Relaxed structures from a DFT study of interstitial H in amorphous Ga-Zn oxide (Ga:Zn = 5:1)

They can include metastable forms and reference structures, such as a clean host or a free molecule. Learned potentials proposed many of the starting structures, and made any amorphous part.

A periodic cell (Ga60HO102Zn12, charge -1), relaxed in r2SCAN:
175
Lattice="12.7669 0 0 0 12.7669 0 0 0 12.7669" pbc="T T T"
O 11.041 3.897 0.08
O 5.461 11.537 0.087
O 12.284 12.157 0.117
O 0.805 5.211 0.166
Ga 3.705 7.066 0.166
O 7.62 0.501 0.29
O 0.598 2.177 0.324
O 12.005 9.204 0.291
Ga 11.819 1.128 0.43
Ga 5.892 9.805 0.388
Ga 7.175 2.275 0.621
Ga 1.217 8.963 0.56
O 2.734 0.264 0.685
Ga 1.322 11.78 0.686
Zn 10.977 10.881 0.844
O 10.58 6.536 0.923
O 5.899 3.969 1.02
O 4.611 8.597 0.989
O 7.612 9.77 1.123
O 2.846 3.093 1.242
O 8.06 6.058 1.323
Zn 8.326 11.862 1.422
Zn 4.448 12.554 1.386
O 3.031 6.094 1.587
Ga 1.786 1.581 1.709
Ga 11.474 8.005 1.737
O 0.57 7.651 1.808
Ga 4.53 3.045 1.906
Ga 11.262 3.63 1.883
Ga 1.103 5.878 1.944
O 1.717 10.271 1.863
O 11.205 1.798 2.075
O 0.759 0.064 2.232
Ga 6.674 5.264 2.232
O 10.17 9.367 2.226
O 5.181 1.381 2.278
O 7.853 2.213 2.37
O -0.001 4.355 2.585
Ga 9.653 6.154 2.613
O 10.124 11.975 2.609
O 9.802 4.338 2.719
Ga 8.198 8.896 2.683
O 5.352 6.44 2.84
Ga 4.887 8.213 2.789
O 4.401 11.322 3.01
O 7.198 12.138 3.056
Ga 6.733 1.119 3.332
O 6.337 9.148 3.347
Ga 2.792 10.456 3.341
Ga 3.663 5.64 3.354
O 11.25 7.022 3.352
Ga 10.532 0.815 3.514
O 4.323 3.909 3.534
O 1.581 2.095 3.626
O 8.5 7.261 3.574
O 1.783 5.539 3.706
O 7.013 4.283 3.757
O 3.419 8.746 3.778
Ga 10.258 10.552 3.843
Ga 6.044 10.918 3.76
Ga 8.68 3.354 3.854
Ga 0.979 0.335 3.996
Ga 0.736 3.731 4.219
O 8.672 9.665 4.41
O 9.371 1.764 4.502
O 12.024 0.369 4.613
O 1.936 11.626 4.614
O 11.772 9.819 4.684
Ga 11.851 7.94 4.8
Ga 5.569 3.531 4.88
O 6.25 1.738 5.025
O 11.972 3.096 5.159
O 3.761 6.302 5.154
O 9.25 4.446 5.339
Ga 8.732 7.983 5.374
O 6.556 11.047 5.534
O 10.02 11.565 5.501
Ga 1.903 6.149 5.596
O 0.569 7.405 5.651
Zn 3.729 8.331 5.71
O 1.531 4.351 5.879
O 10.451 7.591 5.996
O 4.046 2.631 6.086
Ga 12.213 1.419 6.169
O 3.746 10.241 6.15
Ga 8.386 11.048 6.189
Ga 10.555 3.623 6.302
O 7.498 7.044 6.336
Ga 11.697 10.902 6.323
O 6.157 4.415 6.367
Ga 2.155 11.107 6.415
Zn 5.243 6.048 6.498
Zn 8.008 5.119 6.616
Ga 5.319 1.502 6.736
O 1.227 1.595 6.723
Ga 2.404 3.011 6.807
O 0.73 10.022 6.814
Ga 5.285 10.91 6.831
H 8.716 2.831 7.067
O 5.089 7.917 7.089
O 8.408 9.369 7.087
O 2.524 7.485 7.189
O 12.299 12.476 7.161
O 10.979 2.097 7.365
O 4.974 12.601 7.422
Zn 8.093 1.5 7.472
O 8.017 12.341 7.532
O 10.854 4.972 7.565
Ga 10.968 6.794 7.591
Ga 0.912 8.349 7.607
Ga 6.83 8.342 7.625
O 2.479 12.263 7.779
O 10.91 10.258 7.871
O 6.313 2.064 8.133
Ga 0.934 0.292 8.31
O 6.075 10.103 8.285
O 4.67 5.607 8.42
O 12.507 7.232 8.353
O 2.5 3.613 8.519
Zn 6.252 3.952 8.546
O 7.95 4.886 8.564
Ga 3.775 7.258 8.576
O 9.708 7.42 8.834
Ga 9.573 9.291 8.752
Ga 3.978 12.473 9.034
Ga 11.086 1.539 9.149
Ga 7.436 11.736 9.168
O 7.077 7.576 9.266
O 0.151 1.551 9.408
Zn 10.983 4.47 9.371
Ga 11.598 11.145 9.382
O 1.445 8.799 9.513
Ga 3.543 4.675 9.619
Ga 8.419 6.269 9.622
O 0.57 11.603 9.598
Zn 1.111 3.158 9.761
O 2.566 6.241 9.815
O 8.414 10.299 9.779
O 3.492 10.835 9.808
O 10.562 12.636 9.784
O 3.404 1.158 9.863
O 10.067 2.841 9.905
O 4.501 8.257 9.94
Ga 5.153 10.005 9.988
O 5.734 11.889 10.078
O 5.149 3.823 10.32
O 10.958 9.685 10.273
Ga 1.779 10.418 10.313
O 12.591 4.4 10.421
O 7.886 0.251 10.483
Ga 1.293 7.278 10.575
Ga 6.008 7.425 10.809
Ga 4.239 2.289 10.957
O 9.953 5.374 11.069
O 2.705 3.482 11.161
O 7.474 6.187 11.304
O 12.357 7.048 11.296
O 6.323 9.253 11.425
Ga 9.47 12.762 11.36
Ga 11.188 8.439 11.521
Ga 6.363 0.04 11.705
Ga 9.713 3.217 11.681
Zn 8.44 9.749 11.677
Zn 6.28 4.624 11.81
Ga 11.925 5.293 11.908
O 4.987 6.302 11.918
O 9.411 8.102 11.87
O 5.466 1.638 12.147
O 1.589 10.44 12.126
O 10.294 1.417 12.186
O 7.959 3.411 12.176
O 2.189 7.81 12.199
Ga 9.014 6.374 12.474
O 9.418 11.29 12.484
Ga 1.67 3.645 12.647

A periodic cell (Ga60HO102Zn12, charge -1), relaxed in HSE06:
175
Lattice="12.7669 0 0 0 12.7669 0 0 0 12.7669" pbc="T T T"
O 11.066 3.882 0.102
O 5.48 11.541 0.094
O 12.291 12.164 0.138
O 0.815 5.194 0.179
Ga 3.726 7.077 0.18
O 7.633 0.507 0.273
O 0.609 2.168 0.331
O 12.008 9.194 0.291
Ga 11.823 1.135 0.432
Ga 5.903 9.808 0.382
Ga 7.183 2.277 0.604
Ga 1.217 8.964 0.57
O 2.735 0.255 0.697
Ga 1.326 11.777 0.692
Zn 10.983 10.879 0.842
O 10.577 6.545 0.931
O 5.896 3.978 1.013
O 4.631 8.603 0.997
O 7.623 9.764 1.107
O 2.853 3.079 1.245
O 8.064 6.038 1.305
Zn 8.331 11.874 1.421
Zn 4.454 12.551 1.392
O 3.042 6.101 1.586
Ga 1.79 1.571 1.714
Ga 11.475 8.005 1.74
O 0.568 7.645 1.804
Ga 4.538 3.048 1.899
Ga 11.268 3.627 1.899
Ga 1.11 5.878 1.944
O 1.73 10.268 1.865
O 11.214 1.796 2.081
O 0.774 0.056 2.241
Ga 6.676 5.263 2.225
O 10.18 9.374 2.23
O 5.185 1.388 2.27
O 7.838 2.229 2.352
O -0.001 4.356 2.603
Ga 9.655 6.156 2.597
O 10.123 11.972 2.623
O 9.814 4.344 2.731
Ga 8.213 8.908 2.671
O 5.359 6.446 2.839
Ga 4.905 8.219 2.794
O 4.404 11.331 3.024
O 7.191 12.15 3.049
Ga 6.737 1.131 3.321
Ga 3.669 5.644 3.348
O 6.35 9.167 3.325
Ga 2.8 10.461 3.345
O 11.244 7.036 3.354
Ga 10.534 0.813 3.514
O 4.338 3.92 3.521
O 8.503 7.266 3.546
O 1.574 2.084 3.629
O 7.022 4.284 3.747
O 1.794 5.535 3.692
Ga 8.686 3.356 3.85
O 3.442 8.76 3.78
Ga 6.05 10.926 3.758
Ga 10.258 10.552 3.854
Ga 0.974 0.327 4
Ga 0.725 3.71 4.222
O 8.676 9.656 4.404
O 9.343 1.749 4.47
O 12.022 0.381 4.614
O 1.933 11.622 4.618
O 11.762 9.814 4.702
Ga 11.849 7.938 4.805
Ga 5.575 3.531 4.863
O 6.232 1.74 5.01
O 3.739 6.311 5.146
O 11.965 3.092 5.176
Ga 8.732 7.976 5.346
O 9.248 4.42 5.352
O 6.557 11.048 5.531
O 10.012 11.549 5.512
Ga 1.887 6.141 5.565
O 0.57 7.399 5.643
Zn 3.712 8.341 5.72
O 1.528 4.346 5.86
O 10.441 7.582 5.986
O 4.031 2.635 6.081
Ga 12.213 1.417 6.176
O 3.743 10.252 6.156
Ga 8.382 11.048 6.204
Ga 10.554 3.62 6.326
O 6.139 4.426 6.343
O 7.504 7.059 6.32
Ga 11.688 10.892 6.338
Ga 2.148 11.104 6.418
Zn 5.201 6.042 6.492
Zn 7.985 5.125 6.587
Ga 5.299 1.507 6.719
O 1.223 1.591 6.727
Ga 2.393 3.01 6.803
O 0.73 10.015 6.82
Ga 5.282 10.926 6.824
H 8.75 2.819 7.093
O 5.085 7.912 7.079
O 8.399 9.375 7.095
O 12.304 12.469 7.147
O 2.519 7.496 7.199
O 10.993 2.094 7.381
O 4.952 12.611 7.412
Zn 8.078 1.498 7.493
O 8.001 12.332 7.543
O 10.857 4.974 7.575
Ga 10.952 6.793 7.583
Ga 0.914 8.351 7.623
Ga 6.82 8.351 7.601
O 2.466 12.252 7.788
O 10.896 10.271 7.889
O 6.298 2.077 8.103
Ga 0.919 0.274 8.309
O 12.474 7.266 8.34
O 6.058 10.107 8.274
O 4.648 5.601 8.408
O 2.489 3.613 8.514
Zn 6.233 3.959 8.529
O 7.933 4.892 8.542
Ga 3.772 7.257 8.575
O 9.688 7.415 8.828
Ga 9.565 9.287 8.752
Ga 3.972 12.472 9.033
Ga 11.091 1.537 9.163
O 7.043 7.584 9.244
Ga 7.435 11.719 9.177
O 0.153 1.532 9.41
Zn 10.985 4.473 9.385
Ga 11.581 11.139 9.408
O 1.442 8.795 9.532
Ga 3.528 4.672 9.611
Ga 8.37 6.291 9.575
O 0.555 11.585 9.598
Zn 1.116 3.136 9.769
O 2.572 6.243 9.829
O 8.407 10.283 9.784
O 3.487 10.844 9.823
O 10.563 12.639 9.803
O 3.428 1.161 9.863
O 10.081 2.839 9.919
O 4.496 8.261 9.931
Ga 5.145 10.006 9.977
O 5.733 11.883 10.074
O 5.138 3.838 10.315
O 10.952 9.669 10.278
Ga 1.775 10.419 10.32
O 12.599 4.384 10.428
O 7.883 0.235 10.483
Ga 1.318 7.285 10.605
Ga 6.004 7.441 10.807
Ga 4.249 2.297 10.952
O 9.991 5.347 11.113
O 2.706 3.471 11.165
O 7.491 6.196 11.272
O 12.378 7.037 11.304
Ga 9.46 0.012 11.375
O 6.31 9.258 11.417
Ga 11.201 8.421 11.521
Ga 6.363 0.04 11.701
Ga 9.73 3.235 11.692
Zn 8.466 9.746 11.685
Zn 6.29 4.635 11.805
Ga 11.938 5.276 11.911
O 5.009 6.327 11.93
O 9.427 8.091 11.869
O 5.482 1.646 12.131
O 1.579 10.438 12.131
O 10.301 1.423 12.192
O 7.969 3.415 12.172
O 2.206 7.817 12.22
Ga 9.023 6.366 12.461
O 9.427 11.3 12.486
Ga 1.68 3.633 12.656

A periodic cell (Ga60HO102Zn12, charge -1), relaxed in r2SCAN:
175
Lattice="12.7669 0 0 0 12.7669 0 0 0 12.7669" pbc="T T T"
O 0.616 5.3 0.05
O 0.594 2.197 0.143
O 10.911 3.937 0.101
O 5.528 11.562 0.125
Ga 3.623 7.124 0.155
O 7.712 0.507 0.312
Ga 11.813 1.188 0.321
O 11.93 9.24 0.34
O 12.334 12.215 0.254
O 2.811 0.23 0.403
Ga 5.873 9.809 0.414
Ga 7.19 2.265 0.628
Ga 1.165 8.991 0.568
O 3.267 2.869 0.654
Ga 1.389 11.817 0.721
Zn 10.977 10.938 0.831
O 10.521 6.563 0.962
O 4.536 8.661 1.025
O 5.933 4.015 1.088
O 7.58 9.78 1.197
Ga 1.945 1.696 1.391
O 8.011 6.141 1.43
Zn 8.291 11.796 1.388
Zn 4.434 12.591 1.363
O 2.962 6.091 1.539
Ga 1.045 5.876 1.798
O 0.531 7.674 1.8
Ga 11.441 8.003 1.797
Ga 4.56 3.034 1.91
Ga 11.207 3.687 1.882
O 1.705 10.293 1.877
O 11.186 1.835 1.97
O 1.155 0.2 2.261
Ga 6.603 5.329 2.282
O 10.087 9.289 2.308
O 5.156 1.363 2.407
O 7.833 2.226 2.428
O 12.72 4.442 2.487
O 10.188 11.884 2.562
Ga 9.617 6.171 2.663
O 9.789 4.35 2.848
O 5.275 6.512 2.823
Ga 4.815 8.291 2.831
Ga 8.151 8.869 2.772
O 4.41 11.344 2.975
O 7.242 12.112 3.097
Ga 10.764 0.701 3.34
O 1.788 2.41 3.261
Ga 3.602 5.686 3.311
Ga 6.733 1.077 3.368
O 11.234 6.969 3.39
O 6.31 9.149 3.421
Ga 2.752 10.572 3.373
O 4.295 3.957 3.489
O 1.724 5.614 3.668
O 8.487 7.244 3.696
Ga 8.575 3.346 3.844
O 6.977 4.361 3.808
Ga 6.02 10.936 3.786
O 3.403 8.88 3.873
Ga 10.263 10.483 3.856
Ga 1.318 0.692 4.035
Ga 0.846 3.856 4.071
O 9.446 1.613 4.326
O 12.218 0.432 4.402
O 8.665 9.645 4.52
O 11.726 9.682 4.736
O 2.027 11.764 4.653
Ga 5.528 3.511 4.863
Ga 11.793 7.808 4.889
O 12.078 3.209 4.984
O 6.527 1.825 5.075
O 3.738 6.395 5.095
H 9.614 1.521 5.282
O 9.114 4.095 5.519
Ga 8.749 7.905 5.502
O 10.076 11.561 5.477
Ga 1.927 6.175 5.6
O 6.524 11.09 5.569
O 0.557 7.387 5.718
O 1.671 4.351 5.819
Zn 3.689 8.486 5.791
O 1.429 1.544 5.878
O 4.241 2.459 5.949
Ga 12.32 1.405 5.994
O 10.448 7.319 6.102
Ga 8.412 10.935 6.141
Ga 10.761 3.695 6.185
Ga 11.743 10.819 6.301
O 6.023 4.458 6.364
Zn 5.206 6.141 6.404
O 7.44 6.952 6.378
O 3.709 10.374 6.375
Ga 2.558 2.909 6.548
Ga 2.141 11.33 6.479
Zn 7.878 5.066 6.595
Ga 5.652 1.588 6.824
O 0.786 10.082 6.832
O 10.797 1.927 6.87
Ga 5.296 11.043 6.916
O 12.381 12.463 6.965
O 5.065 7.94 7.118
O 8.411 9.227 7.08
O 2.528 7.517 7.19
O 8.172 12.156 7.541
Ga 0.906 8.375 7.589
O 5.023 12.752 7.558
O 11.122 4.696 7.673
Ga 6.801 8.295 7.685
Ga 11.062 6.531 7.757
O 10.907 10.173 7.83
O 2.362 12.543 7.894
Zn 9.603 0.751 8.01
O 6.409 2.354 8.289
O 2.825 3.373 8.3
O 6.089 10.121 8.319
Ga 0.62 0.131 8.435
O 12.568 7.216 8.411
O 4.573 5.602 8.472
Ga 8.372 2.744 8.552
Zn 5.867 4.162 8.609
O 7.882 4.684 8.628
Ga 3.712 7.264 8.619
Ga 9.58 9.13 8.725
O 9.697 7.243 8.825
O 0.22 1.827 8.915
Zn 11.593 3.274 9.149
Ga 7.428 11.635 9.15
Ga 3.962 12.605 9.157
O 7.071 7.411 9.263
Ga 11.432 11.053 9.411
O 1.444 8.833 9.495
Zn 1.938 2.206 9.556
Ga 3.366 4.616 9.634
O 10.457 12.567 9.6
Ga 8.473 6.105 9.736
O 8.405 10.17 9.732
O 0.406 11.57 9.704
O 2.449 6.233 9.775
O 3.429 10.903 9.775
O 9.79 2.982 9.857
O 4.486 8.286 9.933
Ga 5.091 10.047 10.002
O 5.7 11.901 10.107
O 10.916 9.532 10.218
O 3.44 1.172 10.255
Ga 1.748 10.421 10.339
O 7.874 0.171 10.469
Ga 1.165 7.294 10.517
O 4.932 3.862 10.564
O 12.46 4.199 10.626
Ga 5.994 7.437 10.817
O 2.46 3.498 10.984
Ga 9.532 0.01 11.235
O 9.797 5.493 11.169
O 12.228 7.095 11.232
O 7.387 6.172 11.364
O 6.291 9.274 11.433
Ga 4.048 2.427 11.557
Ga 9.653 3.258 11.647
Ga 11.079 8.456 11.62
Zn 8.394 9.797 11.646
Ga 6.407 0.05 11.73
Ga 11.634 5.407 11.835
Ga 0.925 3.734 11.932
Zn 6.17 4.661 11.899
O 10.334 1.442 12.048
O 4.943 6.397 11.961
O 9.308 8.155 11.972
O 1.52 10.453 12.136
O 7.924 3.438 12.21
O 2.098 7.833 12.166
O 5.585 1.652 12.271
O 9.459 11.3 12.406
Ga 8.884 6.439 12.564

A periodic cell (Ga60HO102Zn12, charge -1), relaxed in HSE06:
175
Lattice="12.7669 0 0 0 12.7669 0 0 0 12.7669" pbc="T T T"
O 0.597 2.195 0.15
O 10.912 3.943 0.096
O 0.618 5.291 0.052
O 5.537 11.559 0.126
Ga 3.645 7.133 0.174
O 7.705 0.508 0.312
Ga 11.816 1.189 0.323
O 11.928 9.232 0.342
O 12.34 12.22 0.292
O 2.809 0.222 0.393
Ga 5.886 9.809 0.412
Ga 7.191 2.262 0.625
O 3.273 2.856 0.649
Ga 1.161 8.993 0.579
Ga 1.396 11.811 0.725
Zn 10.977 10.933 0.84
O 10.513 6.572 0.975
O 4.558 8.663 1.037
O 5.931 4.022 1.086
O 7.584 9.785 1.202
Ga 1.953 1.687 1.388
O 8.01 6.131 1.427
Zn 8.285 11.802 1.393
Zn 4.432 12.585 1.36
O 2.966 6.098 1.541
Ga 1.046 5.877 1.795
O 0.525 7.67 1.796
Ga 11.437 8.004 1.801
Ga 4.564 3.036 1.899
Ga 11.206 3.695 1.876
O 1.72 10.289 1.877
O 11.186 1.843 1.963
O 1.207 0.187 2.274
Ga 6.603 5.33 2.282
O 10.097 9.301 2.318
O 5.159 1.369 2.391
O 7.824 2.231 2.426
O 12.714 4.447 2.486
O 10.185 11.888 2.577
Ga 9.617 6.176 2.661
O 9.791 4.357 2.846
O 5.274 6.514 2.824
Ga 4.827 8.295 2.842
Ga 8.16 8.883 2.775
O 4.41 11.354 2.986
O 7.23 12.123 3.1
Ga 10.763 0.71 3.331
O 1.78 2.406 3.256
Ga 3.603 5.682 3.306
Ga 6.724 1.084 3.363
O 11.228 6.983 3.394
O 6.317 9.162 3.414
Ga 2.758 10.579 3.378
O 4.304 3.958 3.478
O 1.727 5.6 3.652
O 8.49 7.255 3.683
Ga 8.579 3.352 3.836
O 6.979 4.356 3.799
Ga 6.02 10.941 3.788
O 3.423 8.895 3.879
Ga 10.265 10.488 3.869
Ga 1.324 0.692 4.04
Ga 0.84 3.847 4.061
O 9.45 1.62 4.319
O 12.22 0.444 4.384
O 8.669 9.643 4.522
O 11.723 9.683 4.749
O 2.028 11.76 4.662
Ga 5.527 3.509 4.856
Ga 11.796 7.811 4.892
O 12.081 3.21 4.988
O 6.497 1.82 5.067
O 3.719 6.399 5.087
H 9.637 1.544 5.27
O 9.112 4.085 5.518
Ga 8.751 7.906 5.493
O 10.07 11.546 5.491
Ga 1.914 6.17 5.572
O 6.522 11.087 5.57
O 0.566 7.39 5.704
O 1.668 4.353 5.801
Zn 3.682 8.495 5.804
O 1.424 1.548 5.877
Ga 12.318 1.4 5.98
O 4.231 2.475 5.955
O 10.445 7.318 6.091
Ga 8.407 10.928 6.15
Ga 10.757 3.684 6.181
O 6.018 4.468 6.344
Ga 11.738 10.81 6.314
Zn 5.171 6.132 6.405
O 7.451 6.957 6.372
O 3.712 10.383 6.384
Ga 2.547 2.919 6.542
Ga 2.138 11.322 6.484
Zn 7.868 5.067 6.581
Ga 5.633 1.595 6.823
O 10.789 1.911 6.839
O 0.786 10.076 6.843
Ga 5.299 11.05 6.918
O 12.39 12.456 6.95
O 5.069 7.931 7.114
O 8.405 9.224 7.08
O 2.53 7.526 7.201
O 8.159 12.14 7.549
Ga 0.909 8.371 7.6
O 5.01 12.756 7.555
O 11.124 4.693 7.657
Ga 11.054 6.527 7.742
Ga 6.802 8.282 7.679
O 10.902 10.173 7.842
O 2.351 12.528 7.903
Zn 9.588 0.744 8.006
O 6.401 2.366 8.269
O 2.796 3.388 8.293
O 6.081 10.119 8.316
Ga 0.608 0.117 8.431
O 12.546 7.23 8.385
O 4.557 5.594 8.461
Ga 8.379 2.748 8.56
Zn 5.87 4.168 8.609
O 7.884 4.685 8.626
Ga 3.713 7.26 8.619
Ga 9.576 9.121 8.721
O 9.69 7.237 8.812
O 0.219 1.808 8.922
Zn 11.597 3.276 9.154
Ga 7.425 11.619 9.156
Ga 3.958 12.597 9.158
O 7.069 7.405 9.26
Ga 11.42 11.041 9.425
Zn 1.938 2.207 9.549
O 1.435 8.828 9.515
Ga 3.356 4.614 9.63
O 10.45 12.554 9.609
Ga 8.476 6.103 9.736
O 8.399 10.154 9.727
O 0.394 11.557 9.699
O 2.457 6.236 9.787
O 3.425 10.903 9.793
O 9.797 3.014 9.874
O 4.494 8.283 9.923
Ga 5.089 10.044 9.995
O 5.695 11.895 10.101
O 3.447 1.177 10.241
O 10.903 9.522 10.226
Ga 1.741 10.422 10.344
O 7.869 0.139 10.483
O 4.922 3.873 10.564
O 12.472 4.189 10.632
Ga 1.2 7.303 10.558
Ga 6.002 7.446 10.815
O 2.459 3.492 10.983
Ga 9.53 0.006 11.238
O 9.807 5.521 11.172
O 12.249 7.092 11.237
O 7.394 6.176 11.359
O 6.286 9.275 11.432
Ga 4.052 2.426 11.545
Ga 11.088 8.441 11.62
Zn 8.417 9.796 11.639
Ga 6.404 0.048 11.731
Ga 9.657 3.245 11.659
Ga 11.64 5.401 11.815
Ga 0.932 3.73 11.94
Zn 6.168 4.671 11.902
O 10.34 1.433 12.048
O 4.956 6.418 11.967
O 9.32 8.157 11.989
O 1.503 10.45 12.138
O 7.933 3.435 12.22
O 2.116 7.842 12.191
O 5.59 1.657 12.256
O 9.466 11.304 12.411
Ga 8.887 6.443 12.567

A periodic cell (Ga60O102Zn12), relaxed in r2SCAN:
174
Lattice="12.7669 0 0 0 12.7669 0 0 0 12.7669" pbc="T T T"
O 0.594 5.276 0.096
Ga 7.292 2.139 0.209
O 0.607 2.212 0.213
O 10.757 4.003 0.226
Ga 3.575 7.143 0.15
O 12.406 12.216 0.228
O 11.976 9.253 0.323
O 5.375 11.492 0.289
Ga 11.839 1.164 0.377
Ga 5.878 9.754 0.448
O 2.878 0.286 0.476
Ga 1.2 9.016 0.551
O 3.341 2.883 0.685
Ga 1.456 11.847 0.735
Zn 11.044 10.968 0.817
O 10.601 6.594 0.906
O 5.976 4.119 0.954
O 4.555 8.603 1.05
O 7.621 9.735 1.136
Zn 8.34 11.771 1.264
O 8.11 6.09 1.45
Ga 1.974 1.742 1.458
O 2.986 6.084 1.539
Zn 4.42 12.661 1.585
Ga 1.065 5.873 1.838
O 0.578 7.686 1.802
Ga 11.499 8.03 1.798
O 7.913 2.202 1.888
Ga 4.748 3.004 1.854
O 1.748 10.305 1.876
O 11.222 1.809 2.017
Ga 11.2 3.642 1.955
O 1.165 0.212 2.276
Ga 6.675 5.276 2.265
O 10.118 9.286 2.288
O 5.34 1.39 2.463
O 12.707 4.452 2.54
O 10.203 11.888 2.531
Ga 9.675 6.187 2.674
Ga 8.183 8.888 2.773
O 5.36 6.483 2.852
Ga 4.863 8.261 2.864
O 7.308 12.132 2.932
O 9.869 4.39 2.987
O 4.404 11.403 3.111
Ga 7.132 1.194 3.255
O 1.756 2.413 3.312
Ga 3.658 5.643 3.292
Ga 10.562 0.754 3.393
O 4.377 3.928 3.443
O 11.271 6.996 3.384
O 6.336 9.22 3.371
Ga 2.762 10.567 3.395
O 7.042 4.183 3.718
O 1.767 5.598 3.673
O 8.515 7.251 3.701
Ga 6.09 11.03 3.744
Ga 10.312 10.489 3.823
O 3.441 8.876 3.884
Ga 1.207 0.694 4.048
Ga 8.706 3.402 4.021
O 9.073 1.588 4.1
Ga 0.825 3.856 4.116
O 12.092 0.509 4.419
O 8.708 9.648 4.515
O 1.956 11.755 4.644
O 11.769 9.685 4.728
Ga 5.56 3.442 4.843
Ga 11.836 7.818 4.897
O 6.545 1.799 5.052
O 12.026 3.223 5.067
O 3.786 6.372 5.077
O 10.129 11.561 5.437
Ga 8.801 7.9 5.512
O 6.595 11.18 5.537
Ga 1.976 6.171 5.581
O 9.129 4.157 5.675
O 0.59 7.376 5.746
O 1.686 4.344 5.83
Zn 3.749 8.509 5.788
O 1.363 1.547 5.904
Ga 12.226 1.443 6.022
O 4.295 2.459 6.042
O 10.507 7.349 6.135
Ga 8.471 10.975 6.104
Ga 10.765 3.745 6.304
O 6.078 4.456 6.334
Zn 5.302 6.17 6.328
Ga 11.752 10.827 6.299
O 7.524 6.936 6.44
O 3.759 10.419 6.37
Ga 2.17 11.333 6.438
Ga 2.564 2.881 6.548
Ga 5.787 1.579 6.801
Zn 7.916 5.041 6.831
O 0.806 10.121 6.831
Ga 5.357 11.082 6.877
O 12.274 12.508 7.019
O 10.808 2.022 7.103
O 5.138 7.952 7.079
O 8.453 9.273 7.081
O 2.588 7.555 7.166
O 8.324 12.265 7.471
O 5.124 0.014 7.614
Ga 0.967 8.407 7.569
O 11.219 4.777 7.736
Ga 6.855 8.322 7.679
Ga 11.113 6.605 7.819
O 2.364 12.584 7.832
O 10.957 10.194 7.857
Zn 9.907 0.595 8.08
O 6.588 2.36 8.297
O 2.824 3.365 8.307
O 6.172 10.189 8.276
Ga 0.614 0.139 8.423
Zn 5.872 4.179 8.491
O 4.589 5.607 8.475
O 12.642 7.278 8.475
Ga 3.738 7.274 8.61
Ga 9.603 9.181 8.74
O 7.83 4.658 8.823
O 9.71 7.275 8.856
O 0.244 1.819 8.959
Ga 3.869 12.685 9.036
Zn 11.641 3.271 9.059
Ga 7.558 11.789 9.088
O 7.122 7.492 9.296
O 1.549 8.876 9.472
Ga 11.546 11.004 9.475
Zn 1.946 2.216 9.58
Ga 7.983 2.571 9.572
Ga 3.357 4.626 9.62
O 9.824 2.835 9.675
O 2.444 6.247 9.738
O 8.478 10.319 9.742
O 0.523 11.552 9.678
O 10.616 12.53 9.709
Ga 8.461 6.137 9.782
O 3.567 11 9.779
O 8.177 0.647 9.929
O 4.534 8.357 9.859
Ga 5.21 10.095 9.944
O 10.959 9.489 10.219
O 5.974 11.883 10.187
O 3.458 1.169 10.266
Ga 1.882 10.439 10.348
Ga 1.119 7.318 10.422
O 4.883 3.82 10.558
O 12.209 4.061 10.789
Ga 5.99 7.496 10.801
O 2.396 3.521 10.998
Ga 9.476 0.084 11.233
O 9.759 5.431 11.181
O 12.218 7.059 11.221
O 7.337 6.195 11.419
O 6.306 9.309 11.44
O 7.939 3.109 11.511
Ga 9.894 3.296 11.494
Ga 3.983 2.444 11.606
Ga 11.094 8.436 11.639
Zn 8.418 9.803 11.642
O 4.834 6.464 11.843
Ga 6.105 12.655 11.841
Ga 0.852 3.714 11.947
Zn 5.951 4.807 11.87
O 9.307 8.131 11.919
O 10.391 1.48 12.047
Ga 11.602 5.466 12.03
O 2.064 7.836 12.13
O 1.631 10.489 12.138
O 5.559 1.611 12.247
O 9.545 11.295 12.355
O 7.772 0.298 12.576
Ga 8.876 6.442 12.565
